Relaxed structures from a DFT study of Co substituting for Ru at the Σ5 (310)[001] symmetric tilt grain boundary in CsCl-type RuAl

They can include metastable forms and reference structures, such as a clean host or a free molecule. Learned potentials proposed many of the starting structures, and made any amorphous part.

A periodic cell (Al78CoRu77), relaxed in r2SCAN with the first 24 atoms held:
156
Lattice="8.9491 0 0 0 9.4332 0 0 0 25.0331" pbc="T T T"
Ru 1.492 8.683 0.612
Ru 4.475 8.683 0.612
Ru 7.458 8.683 0.612
Al 0 4.099 0.861
Al 2.983 4.099 0.861
Al 5.966 4.099 0.861
Ru 1.492 5.923 1.692
Ru 4.475 5.923 1.692
Ru 7.458 5.923 1.692
Al 0 0.98 1.961
Al 2.983 0.98 1.961
Al 5.966 0.98 1.961
Al 0 8.631 23.527
Al 2.983 8.631 23.527
Al 5.966 8.631 23.527
Ru 1.492 3.82 23.87
Ru 4.475 3.82 23.87
Ru 7.458 3.82 23.87
Al 0 1.786 24.472
Al 2.983 1.786 24.472
Al 5.966 1.786 24.472
Ru 0 6.539 24.729
Ru 2.983 6.539 24.729
Ru 5.966 6.539 24.729
Ru 1.492 2.96 2.545
Ru 4.475 2.961 2.547
Ru 7.458 2.961 2.547
Al 0 7.751 2.635
Al 2.983 7.75 2.635
Al 5.966 7.75 2.636
Al 0.001 4.812 3.624
Al 2.983 4.812 3.624
Al 5.966 4.813 3.624
Ru 1.492 0.105 3.688
Ru 4.475 0.104 3.688
Ru 7.458 0.104 3.688
Al 0.002 2.034 4.54
Al 2.983 2.034 4.54
Al 5.967 2.034 4.541
Ru 1.492 6.72 4.492
Ru 4.474 6.719 4.49
Ru 7.459 6.719 4.491
Ru 1.492 3.876 5.491
Ru 4.476 3.877 5.493
Ru 7.458 3.877 5.493
Al 0.002 8.558 5.551
Al 2.983 8.558 5.551
Al 5.967 8.556 5.552
Ru 1.493 1.047 6.439
Ru 4.476 1.047 6.433
Ru 7.46 1.047 6.433
Al 0.004 5.798 6.376
Al 2.981 5.798 6.376
Al 5.967 5.801 6.374
Al 2.988 2.897 7.393
Al 5.968 2.894 7.401
Al 8.947 2.897 7.393
Ru 1.493 7.638 7.429
Ru 4.472 7.631 7.414
Ru 7.463 7.631 7.414
Ru 4.476 4.833 8.244
Ru 7.46 4.833 8.244
Al 0.012 0.111 8.303
Al 2.975 0.111 8.304
Al 5.968 0.12 8.3
Ru 1.494 4.827 8.25
Al 0.02 6.631 9.292
Al 2.966 6.631 9.292
Al 5.968 6.619 9.296
Ru 1.494 1.974 9.353
Ru 4.469 1.982 9.361
Ru 7.469 1.982 9.36
Al 2.989 3.955 10.016
Al 5.968 3.953 10.016
Al 8.948 3.955 10.016
Co 1.494 8.484 10.161
Ru 4.45 8.489 10.185
Ru 7.487 8.489 10.185
Al 0.044 0.784 11
Al 2.945 0.784 11
Al 5.969 0.804 11.005
Ru 4.471 5.639 11.336
Ru 7.465 5.639 11.336
Ru 1.494 5.67 11.31
Al 0.044 7.674 11.933
Al 2.943 7.674 11.933
Al 5.968 7.661 11.953
Ru 0.005 2.887 12.205
Ru 2.978 2.887 12.205
Ru 5.966 2.895 12.207
Ru 1.494 0.741 13.133
Ru 4.469 0.737 13.112
Ru 7.468 0.736 13.112
Al 0.01 5.336 13.358
Al 2.977 5.336 13.358
Al 5.968 5.333 13.361
Ru 1.493 3.503 14.213
Ru 4.472 3.505 14.205
Ru 7.462 3.505 14.205
Al 2.989 8.439 14.471
Al 5.968 8.443 14.472
Al 8.948 8.439 14.471
Al 0 1.674 15.146
Al 2.986 1.674 15.146
Al 5.968 1.675 15.135
Ru 1.494 6.465 15.057
Ru 4.476 6.463 15.052
Ru 7.46 6.463 15.051
Al 0.001 4.618 16.134
Al 2.985 4.618 16.134
Al 5.968 4.619 16.132
Ru 1.494 9.321 16.197
Ru 4.478 9.324 16.197
Ru 7.459 9.324 16.197
Ru 1.494 2.709 16.999
Ru 4.478 2.71 16.998
Ru 7.458 2.71 16.998
Al 0 7.394 17.05
Al 2.986 7.394 17.05
Al 5.968 7.394 17.048
Ru 1.493 5.554 18.004
Ru 4.477 5.554 18.002
Ru 7.459 5.554 18.002
Al 0.001 0.875 18.061
Al 2.985 0.875 18.061
Al 5.968 0.876 18.061
Al 0 3.633 18.883
Al 2.985 3.633 18.883
Al 5.967 3.633 18.884
Ru 1.492 8.386 18.942
Ru 4.476 8.387 18.942
Ru 7.458 8.387 18.942
Ru 1.492 1.805 19.924
Ru 4.475 1.805 19.924
Ru 7.458 1.805 19.924
Al 0 6.539 19.905
Al 2.984 6.539 19.905
Al 5.967 6.54 19.905
Ru 1.492 4.605 20.756
Ru 4.475 4.606 20.756
Ru 7.458 4.606 20.756
Al 0 9.315 20.814
Al 2.983 9.315 20.814
Al 5.966 9.315 20.814
Al 0 2.825 21.814
Al 2.983 2.825 21.815
Al 5.966 2.824 21.814
Ru 1.492 7.447 21.866
Ru 4.475 7.447 21.867
Ru 7.458 7.447 21.867
Al 0 5.486 22.529
Al 2.983 5.486 22.529
Al 5.966 5.486 22.53
Ru 1.492 0.952 22.698
Ru 4.475 0.952 22.698
Ru 7.458 0.952 22.698

A periodic cell (Al78CoRu77, net moment 1 μB), relaxed in r2SCAN with the first 24 atoms held:
156
Lattice="8.9491 0 0 0 9.4332 0 0 0 25.0331" pbc="T T T"
Ru 1.492 8.683 0.612
Ru 4.475 8.683 0.612
Ru 7.458 8.683 0.612
Al 0 4.099 0.861
Al 2.983 4.099 0.861
Al 5.966 4.099 0.861
Ru 1.492 5.923 1.692
Ru 4.475 5.923 1.692
Ru 7.458 5.923 1.692
Al 0 0.98 1.961
Al 2.983 0.98 1.961
Al 5.966 0.98 1.961
Al 0 8.631 23.527
Al 2.983 8.631 23.527
Al 5.966 8.631 23.527
Ru 1.492 3.82 23.87
Ru 4.475 3.82 23.87
Ru 7.458 3.82 23.87
Al 0 1.786 24.472
Al 2.983 1.786 24.472
Al 5.966 1.786 24.472
Ru 0 6.539 24.729
Ru 2.983 6.539 24.729
Ru 5.966 6.539 24.729
Ru 1.492 2.961 2.548
Ru 4.475 2.961 2.548
Ru 7.458 2.961 2.548
Al 0 7.751 2.636
Al 2.983 7.751 2.636
Al 5.966 7.751 2.636
Al 0.001 4.812 3.626
Al 2.983 4.812 3.626
Al 5.966 4.812 3.626
Ru 1.492 0.106 3.691
Ru 4.475 0.105 3.689
Ru 7.458 0.105 3.689
Al 0 2.034 4.543
Al 2.985 2.034 4.543
Al 5.967 2.034 4.543
Ru 1.491 6.721 4.492
Ru 4.474 6.72 4.492
Ru 7.457 6.72 4.492
Ru 1.492 3.876 5.495
Ru 4.475 3.878 5.495
Ru 7.459 3.878 5.495
Al 2.985 8.558 5.554
Al 5.966 8.558 5.553
Al 8.948 8.558 5.554
Ru 1.493 1.048 6.438
Ru 4.476 1.048 6.438
Ru 7.459 1.048 6.438
Al 0.002 5.798 6.379
Al 2.983 5.799 6.379
Al 5.967 5.798 6.378
Al 0.001 2.897 7.4
Al 2.985 2.897 7.4
Al 5.968 2.9 7.396
Ru 1.492 7.632 7.415
Ru 4.476 7.629 7.417
Ru 7.458 7.629 7.417
Al 0.002 0.123 8.311
Al 2.985 0.123 8.311
Al 5.968 0.118 8.308
Ru 1.494 4.827 8.251
Ru 4.476 4.833 8.255
Ru 7.46 4.833 8.255
Al 0.004 6.619 9.303
Al 2.982 6.619 9.303
Al 5.967 6.616 9.313
Ru 1.494 1.998 9.376
Ru 4.483 1.991 9.355
Ru 7.455 1.99 9.354
Al 2.992 3.948 10.03
Al 8.944 3.949 10.03
Al 5.968 3.958 10.027
Ru 1.494 8.498 10.193
Ru 4.475 8.488 10.194
Ru 7.462 8.488 10.194
Al 2.995 0.823 11.024
Al 5.969 0.809 11.021
Al 8.942 0.822 11.024
Ru 1.494 5.623 11.327
Ru 4.467 5.626 11.368
Ru 7.469 5.626 11.368
Al 5.968 7.648 11.963
Al 0.011 7.66 11.974
Al 2.977 7.66 11.974
Ru 5.963 2.901 12.213
Ru 0.125 2.917 12.251
Ru 2.863 2.917 12.252
Ru 1.495 0.684 13.138
Ru 4.474 0.752 13.135
Ru 7.463 0.752 13.135
Al 0.063 5.292 13.376
Al 2.925 5.293 13.377
Al 5.968 5.313 13.37
Ru 4.45 3.5 14.204
Ru 7.484 3.501 14.202
Co 1.494 3.471 14.279
Al 2.993 8.443 14.486
Al 8.943 8.443 14.486
Al 5.968 8.45 14.474
Ru 4.467 6.456 15.025
Ru 7.469 6.456 15.024
Al 0.013 1.674 15.141
Al 2.974 1.673 15.142
Al 5.968 1.681 15.141
Ru 1.494 6.462 15.061
Al 0.009 4.615 16.132
Al 2.977 4.616 16.133
Al 5.968 4.619 16.123
Ru 1.493 9.323 16.204
Ru 4.479 9.325 16.203
Ru 7.458 9.325 16.203
Ru 1.494 2.713 16.989
Ru 4.476 2.713 16.992
Ru 7.46 2.713 16.991
Al 5.968 7.388 17.037
Al 2.99 7.393 17.053
Al 8.945 7.393 17.053
Ru 1.493 5.553 17.996
Ru 4.479 5.554 17.995
Ru 7.457 5.554 17.995
Al 0.001 0.879 18.061
Al 2.986 0.879 18.061
Al 5.968 0.88 18.063
Al 0 3.635 18.88
Al 2.985 3.635 18.88
Al 5.967 3.634 18.88
Ru 1.492 8.388 18.943
Ru 4.477 8.386 18.94
Ru 7.456 8.386 18.94
Ru 1.492 1.805 19.926
Ru 4.474 1.807 19.923
Ru 7.459 1.807 19.923
Al 0 6.539 19.902
Al 2.984 6.539 19.902
Al 5.967 6.539 19.902
Ru 1.492 4.606 20.754
Ru 4.475 4.607 20.754
Ru 7.458 4.607 20.753
Al 0 9.315 20.813
Al 2.984 9.315 20.813
Al 5.966 9.316 20.814
Al 0 2.826 21.814
Al 2.984 2.826 21.814
Al 5.967 2.825 21.813
Ru 1.492 7.448 21.865
Ru 4.475 7.448 21.866
Ru 7.458 7.447 21.865
Al 0.001 5.486 22.528
Al 2.983 5.487 22.528
Al 5.966 5.486 22.528
Ru 1.492 0.953 22.696
Ru 4.475 0.953 22.697
Ru 7.458 0.953 22.697

A periodic cell (Al78CoRu77, net moment 0.6 μB), relaxed in r2SCAN with the first 24 atoms held:
156
Lattice="8.9491 0 0 0 9.4332 0 0 0 25.0331" pbc="T T T"
Ru 1.492 8.683 0.612
Ru 4.475 8.683 0.612
Ru 7.458 8.683 0.612
Al 0 4.099 0.861
Al 2.983 4.099 0.861
Al 5.966 4.099 0.861
Ru 1.492 5.923 1.692
Ru 4.475 5.923 1.692
Ru 7.458 5.923 1.692
Al 0 0.98 1.961
Al 2.983 0.98 1.961
Al 5.966 0.98 1.961
Al 0 8.631 23.527
Al 2.983 8.631 23.527
Al 5.966 8.631 23.527
Ru 1.492 3.82 23.87
Ru 4.475 3.82 23.87
Ru 7.458 3.82 23.87
Al 0 1.786 24.472
Al 2.983 1.786 24.472
Al 5.966 1.786 24.472
Ru 0 6.539 24.729
Ru 2.983 6.539 24.729
Ru 5.966 6.539 24.729
Ru 1.492 2.96 2.542
Ru 4.475 2.96 2.543
Ru 7.458 2.96 2.543
Al 0 7.752 2.631
Al 2.983 7.752 2.631
Al 5.966 7.752 2.631
Al 0 4.811 3.621
Al 2.984 4.811 3.621
Al 5.966 4.811 3.622
Ru 1.492 0.104 3.687
Ru 4.475 0.104 3.686
Ru 7.458 0.104 3.686
Al 0 2.035 4.536
Al 2.985 2.035 4.536
Al 5.967 2.035 4.537
Ru 1.491 6.72 4.485
Ru 4.475 6.72 4.485
Ru 7.457 6.72 4.485
Ru 1.492 3.876 5.486
Ru 4.476 3.877 5.489
Ru 7.458 3.877 5.489
Al 2.985 8.556 5.548
Al 5.967 8.556 5.547
Al 8.948 8.556 5.548
Ru 1.493 1.047 6.426
Ru 4.476 1.047 6.428
Ru 7.459 1.047 6.428
Al 2.987 5.8 6.368
Al 5.967 5.799 6.371
Al 8.947 5.8 6.368
Al 0 2.895 7.389
Al 2.986 2.895 7.389
Al 5.968 2.897 7.391
Ru 1.493 7.629 7.406
Ru 4.477 7.629 7.409
Ru 7.457 7.63 7.41
Ru 1.494 4.83 8.229
Ru 4.478 4.831 8.244
Ru 7.458 4.831 8.244
Al 0.002 0.124 8.297
Al 2.985 0.124 8.297
Al 5.968 0.124 8.297
Ru 1.494 1.994 9.35
Ru 4.479 1.992 9.35
Ru 7.458 1.992 9.35
Al 0.002 6.614 9.295
Al 2.985 6.614 9.294
Al 5.968 6.61 9.306
Al 0.005 3.951 10.009
Al 2.983 3.951 10.009
Al 5.968 3.954 10.022
Ru 1.494 8.496 10.169
Ru 4.478 8.49 10.178
Ru 7.459 8.49 10.178
Al 0.002 0.817 11.012
Al 2.987 0.818 11.012
Al 5.969 0.813 11.014
Ru 1.494 5.63 11.32
Ru 4.466 5.612 11.366
Ru 7.47 5.612 11.366
Al 0.007 7.668 11.943
Al 2.98 7.668 11.943
Al 5.968 7.65 11.945
Ru 0.02 2.911 12.214
Ru 2.964 2.911 12.214
Ru 5.966 2.907 12.222
Ru 1.494 0.699 13.133
Ru 4.48 0.763 13.133
Ru 7.458 0.763 13.132
Al 5.968 5.348 13.386
Al 0.069 5.383 13.398
Al 2.919 5.383 13.398
Ru 1.493 3.526 14.232
Ru 4.456 3.533 14.207
Ru 7.479 3.534 14.207
Al 0.022 8.42 14.477
Al 2.965 8.419 14.478
Al 5.968 8.446 14.469
Al 0.001 1.671 15.142
Al 2.985 1.671 15.143
Al 5.968 1.692 15.14
Ru 4.441 6.473 15.059
Ru 7.495 6.473 15.059
Co 1.494 6.449 15.194
Al 5.968 4.619 16.14
Al 0.009 4.621 16.159
Al 2.978 4.621 16.159
Ru 1.494 9.305 16.203
Ru 4.472 9.319 16.191
Ru 7.465 9.319 16.192
Ru 1.494 2.708 17.001
Ru 4.477 2.711 16.998
Ru 7.459 2.71 16.998
Al 2.989 7.396 17.078
Al 5.968 7.401 17.056
Al 8.946 7.396 17.078
Ru 1.493 5.552 18.023
Ru 4.475 5.556 18.005
Ru 7.46 5.555 18.006
Al 2.988 0.873 18.062
Al 5.967 0.872 18.054
Al 8.947 0.873 18.062
Al 2.987 3.628 18.889
Al 5.967 3.633 18.885
Al 8.947 3.628 18.889
Ru 1.492 8.386 18.949
Ru 4.479 8.389 18.951
Ru 7.455 8.388 18.951
Ru 1.492 1.804 19.927
Ru 4.477 1.804 19.924
Ru 7.456 1.803 19.924
Al 2.988 6.541 19.915
Al 5.967 6.537 19.909
Al 8.946 6.541 19.915
Ru 1.492 4.602 20.767
Ru 4.475 4.604 20.76
Ru 7.458 4.604 20.76
Al 0 9.316 20.818
Al 2.984 9.316 20.818
Al 5.967 9.316 20.821
Al 2.985 2.823 21.815
Al 5.967 2.824 21.815
Al 8.948 2.823 21.815
Ru 1.492 7.446 21.872
Ru 4.475 7.447 21.871
Ru 7.458 7.447 21.871
Al 0 5.485 22.532
Al 2.984 5.485 22.532
Al 5.966 5.485 22.531
Ru 1.492 0.953 22.699
Ru 4.475 0.952 22.7
Ru 7.458 0.952 22.7

A periodic cell (Al78CoRu77, net moment 0.4 μB), relaxed in r2SCAN with the first 24 atoms held:
156
Lattice="8.9491 0 0 0 9.4332 0 0 0 25.0331" pbc="T T T"
Ru 1.492 8.683 0.612
Ru 4.475 8.683 0.612
Ru 7.458 8.683 0.612
Al 0 4.099 0.861
Al 2.983 4.099 0.861
Al 5.966 4.099 0.861
Ru 1.492 5.923 1.692
Ru 4.475 5.923 1.692
Ru 7.458 5.923 1.692
Al 0 0.98 1.961
Al 2.983 0.98 1.961
Al 5.966 0.98 1.961
Al 0 8.631 23.527
Al 2.983 8.631 23.527
Al 5.966 8.631 23.527
Ru 1.492 3.82 23.87
Ru 4.475 3.82 23.87
Ru 7.458 3.82 23.87
Al 0 1.786 24.472
Al 2.983 1.786 24.472
Al 5.966 1.786 24.472
Ru 0 6.539 24.729
Ru 2.983 6.539 24.729
Ru 5.966 6.539 24.729
Ru 1.492 2.959 2.542
Ru 4.475 2.96 2.543
Ru 7.457 2.96 2.543
Al 0 7.75 2.634
Al 2.983 7.75 2.634
Al 5.966 7.75 2.634
Al 0.001 4.809 3.623
Al 2.983 4.809 3.623
Al 5.966 4.81 3.621
Ru 1.492 0.102 3.684
Ru 4.475 0.102 3.685
Ru 7.457 0.102 3.685
Al 2.986 2.032 4.535
Al 5.967 2.028 4.541
Al 8.947 2.033 4.535
Ru 1.491 6.716 4.488
Ru 4.475 6.716 4.489
Ru 7.457 6.716 4.489
Ru 1.492 3.868 5.49
Ru 4.477 3.874 5.487
Ru 7.456 3.874 5.487
Al 8.947 8.55 5.548
Al 2.986 8.55 5.548
Al 5.966 8.557 5.55
Ru 1.493 1.042 6.431
Ru 4.47 1.046 6.435
Ru 7.465 1.046 6.435
Al 0.002 5.792 6.374
Al 2.983 5.792 6.374
Al 5.967 5.79 6.377
Al 2.987 2.892 7.382
Al 5.968 2.894 7.391
Al 8.948 2.892 7.382
Ru 1.493 7.624 7.411
Ru 4.478 7.624 7.409
Ru 7.456 7.623 7.409
Ru 1.494 4.801 8.248
Ru 4.471 4.821 8.248
Ru 7.465 4.821 8.248
Al 0.002 0.115 8.29
Al 2.984 0.115 8.29
Al 5.968 0.121 8.298
Co 1.494 1.967 9.278
Al 0.002 6.609 9.297
Al 2.985 6.609 9.297
Al 5.968 6.614 9.299
Ru 4.444 1.992 9.357
Ru 7.493 1.992 9.357
Al 0.02 3.933 10.016
Al 2.968 3.933 10.016
Al 5.968 3.949 10.016
Ru 1.494 8.509 10.166
Ru 4.47 8.5 10.177
Ru 7.467 8.5 10.177
Al 0.028 0.834 10.994
Al 2.961 0.834 10.994
Al 5.969 0.816 11.008
Ru 1.494 5.627 11.335
Ru 4.475 5.623 11.342
Ru 7.461 5.623 11.342
Al 5.968 7.662 11.946
Al 0.003 7.67 11.95
Al 2.985 7.67 11.95
Ru 3.011 2.908 12.219
Ru 5.966 2.906 12.218
Ru 8.922 2.908 12.219
Ru 1.494 0.744 13.118
Ru 4.476 0.747 13.125
Ru 7.462 0.747 13.124
Al 0.004 5.346 13.374
Al 2.984 5.346 13.374
Al 5.968 5.344 13.375
Ru 1.493 3.516 14.211
Ru 4.478 3.514 14.221
Ru 7.457 3.514 14.221
Al 5.968 8.448 14.474
Al 0.002 8.45 14.475
Al 2.985 8.45 14.475
Al 0.004 1.681 15.144
Al 2.983 1.681 15.144
Al 5.968 1.679 15.145
Ru 1.494 6.475 15.065
Ru 4.476 6.473 15.064
Ru 7.46 6.473 15.063
Al 0.003 4.626 16.141
Al 2.983 4.626 16.141
Al 5.968 4.628 16.145
Ru 1.494 9.331 16.201
Ru 4.477 9.331 16.201
Ru 7.46 9.331 16.201
Ru 1.494 2.716 17.002
Ru 4.476 2.716 17.002
Ru 7.46 2.716 17.002
Al 0.002 7.402 17.055
Al 2.985 7.402 17.055
Al 5.968 7.402 17.055
Ru 1.493 5.56 18.009
Ru 4.476 5.56 18.009
Ru 7.46 5.56 18.009
Al 0.002 0.881 18.064
Al 2.985 0.881 18.064
Al 5.968 0.881 18.064
Al 0.001 3.638 18.886
Al 2.984 3.638 18.887
Al 5.967 3.638 18.886
Ru 1.492 8.392 18.946
Ru 4.475 8.392 18.946
Ru 7.458 8.392 18.946
Ru 1.492 1.809 19.926
Ru 4.475 1.809 19.927
Ru 7.458 1.809 19.927
Al 0.001 6.543 19.909
Al 2.984 6.543 19.909
Al 5.967 6.543 19.909
Ru 1.492 4.608 20.759
Ru 4.475 4.608 20.759
Ru 7.458 4.608 20.759
Al 0 9.318 20.817
Al 2.984 9.318 20.817
Al 5.966 9.318 20.817
Al 0.001 2.826 21.817
Al 2.983 2.826 21.817
Al 5.966 2.826 21.817
Ru 1.492 7.449 21.868
Ru 4.475 7.449 21.868
Ru 7.458 7.449 21.868
Al 0 5.487 22.531
Al 2.983 5.487 22.531
Al 5.966 5.487 22.531
Ru 1.492 0.953 22.699
Ru 4.475 0.953 22.699
Ru 7.458 0.953 22.699

A periodic cell (Al78CoRu77, net moment 2.5 μB), relaxed in r2SCAN with the first 24 atoms held:
156
Lattice="8.9491 0 0 0 9.4332 0 0 0 25.0331" pbc="T T T"
Ru 1.492 8.683 0.612
Ru 4.475 8.683 0.612
Ru 7.458 8.683 0.612
Al 0 4.099 0.861
Al 2.983 4.099 0.861
Al 5.966 4.099 0.861
Ru 1.492 5.923 1.692
Ru 4.475 5.923 1.692
Ru 7.458 5.923 1.692
Al 0 0.98 1.961
Al 2.983 0.98 1.961
Al 5.966 0.98 1.961
Al 0 8.631 23.527
Al 2.983 8.631 23.527
Al 5.966 8.631 23.527
Ru 1.492 3.82 23.87
Ru 4.475 3.82 23.87
Ru 7.458 3.82 23.87
Al 0 1.786 24.472
Al 2.983 1.786 24.472
Al 5.966 1.786 24.472
Ru 0 6.539 24.729
Ru 2.983 6.539 24.729
Ru 5.966 6.539 24.729
Ru 1.492 2.964 2.549
Ru 4.475 2.965 2.548
Ru 7.458 2.964 2.549
Al 0 7.755 2.633
Al 2.983 7.754 2.634
Al 5.966 7.755 2.634
Al 0 4.818 3.626
Al 2.983 4.819 3.625
Al 5.967 4.819 3.626
Ru 1.492 0.112 3.691
Ru 4.475 0.112 3.69
Ru 7.457 0.112 3.691
Al 0.001 2.043 4.543
Al 2.985 2.044 4.543
Al 5.966 2.044 4.543
Ru 1.491 6.73 4.489
Ru 4.475 6.73 4.491
Ru 7.458 6.73 4.489
Ru 1.492 3.889 5.497
Ru 4.475 3.892 5.497
Ru 7.459 3.889 5.497
Al 0 8.575 5.553
Al 2.984 8.573 5.553
Al 5.966 8.573 5.553
Ru 1.494 1.066 6.44
Ru 4.476 1.066 6.442
Ru 7.458 1.066 6.44
Al 0.001 5.816 6.374
Al 2.98 5.816 6.375
Al 5.971 5.816 6.375
Al 0.002 2.917 7.404
Al 2.987 2.919 7.402
Al 5.965 2.92 7.402
Ru 4.476 7.649 7.414
Ru 1.492 7.651 7.414
Ru 7.46 7.651 7.413
Ru 4.476 4.862 8.243
Al 0.002 0.147 8.312
Al 2.989 0.144 8.313
Al 5.965 0.144 8.313
Ru 1.487 4.856 8.251
Ru 7.467 4.856 8.25
Al 0.002 6.644 9.314
Al 2.98 6.646 9.304
Al 5.973 6.646 9.304
Ru 1.496 2.025 9.364
Ru 4.477 2.035 9.402
Ru 7.459 2.025 9.364
Al 2.981 3.995 10.013
Al 5.973 3.995 10.012
Al 0.002 3.978 10.055
Ru 1.489 8.522 10.182
Ru 4.477 8.502 10.189
Ru 7.466 8.522 10.181
Al 2.984 0.825 11.019
Al 5.971 0.826 11.019
Al 0.002 0.867 11.037
Ru 1.499 5.672 11.343
Ru 7.454 5.672 11.343
Ru 4.477 5.628 11.36
Al 0.002 7.726 11.986
Al 2.966 7.702 11.975
Al 5.988 7.702 11.974
Ru 3.123 2.926 12.193
Ru 5.828 2.928 12.191
Co 0.001 2.91 12.254
Ru 1.52 0.514 13.094
Ru 7.435 0.509 13.094
Ru 4.478 0.745 13.138
Al 0.002 5.313 13.349
Al 2.987 5.32 13.372
Al 5.966 5.321 13.372
Ru 1.498 3.489 14.167
Ru 7.454 3.489 14.166
Ru 4.477 3.481 14.28
Al 0.003 8.398 14.502
Al 2.999 8.409 14.495
Al 5.954 8.409 14.496
Al 0.002 1.64 15.057
Al 2.955 1.635 15.109
Al 5.999 1.635 15.109
Ru 1.493 6.439 15.06
Ru 4.477 6.432 15.068
Ru 7.461 6.438 15.06
Al 0.002 4.585 16.109
Al 2.962 4.591 16.134
Al 5.992 4.591 16.134
Ru 1.491 9.304 16.211
Ru 4.477 9.314 16.213
Ru 7.463 9.303 16.211
Ru 1.487 2.679 16.981
Ru 4.476 2.68 16.986
Ru 7.466 2.679 16.981
Al 0.002 7.37 17.059
Al 2.982 7.373 17.059
Al 5.971 7.373 17.06
Ru 1.49 5.529 17.999
Ru 4.476 5.529 17.998
Ru 7.463 5.529 18
Al 0.002 0.859 18.065
Al 2.98 0.859 18.069
Al 5.973 0.859 18.069
Al 0.001 3.612 18.875
Al 2.981 3.612 18.874
Al 5.97 3.612 18.873
Ru 1.491 8.369 18.95
Ru 4.475 8.369 18.945
Ru 7.46 8.369 18.95
Ru 1.491 1.793 19.924
Ru 4.475 1.795 19.924
Ru 7.46 1.793 19.924
Al 0.001 6.524 19.906
Al 2.984 6.523 19.903
Al 5.966 6.523 19.903
Ru 1.492 4.594 20.753
Ru 4.475 4.592 20.753
Ru 7.458 4.594 20.753
Al 0.001 9.305 20.819
Al 2.983 9.305 20.816
Al 5.967 9.306 20.816
Al 0 2.818 21.814
Al 2.983 2.818 21.814
Al 5.967 2.818 21.814
Ru 1.492 7.439 21.869
Ru 4.475 7.44 21.867
Ru 7.457 7.439 21.868
Al 0 5.48 22.528
Al 2.984 5.48 22.528
Al 5.966 5.48 22.528
Ru 1.492 0.95 22.698
Ru 4.475 0.949 22.698
Ru 7.458 0.949 22.698
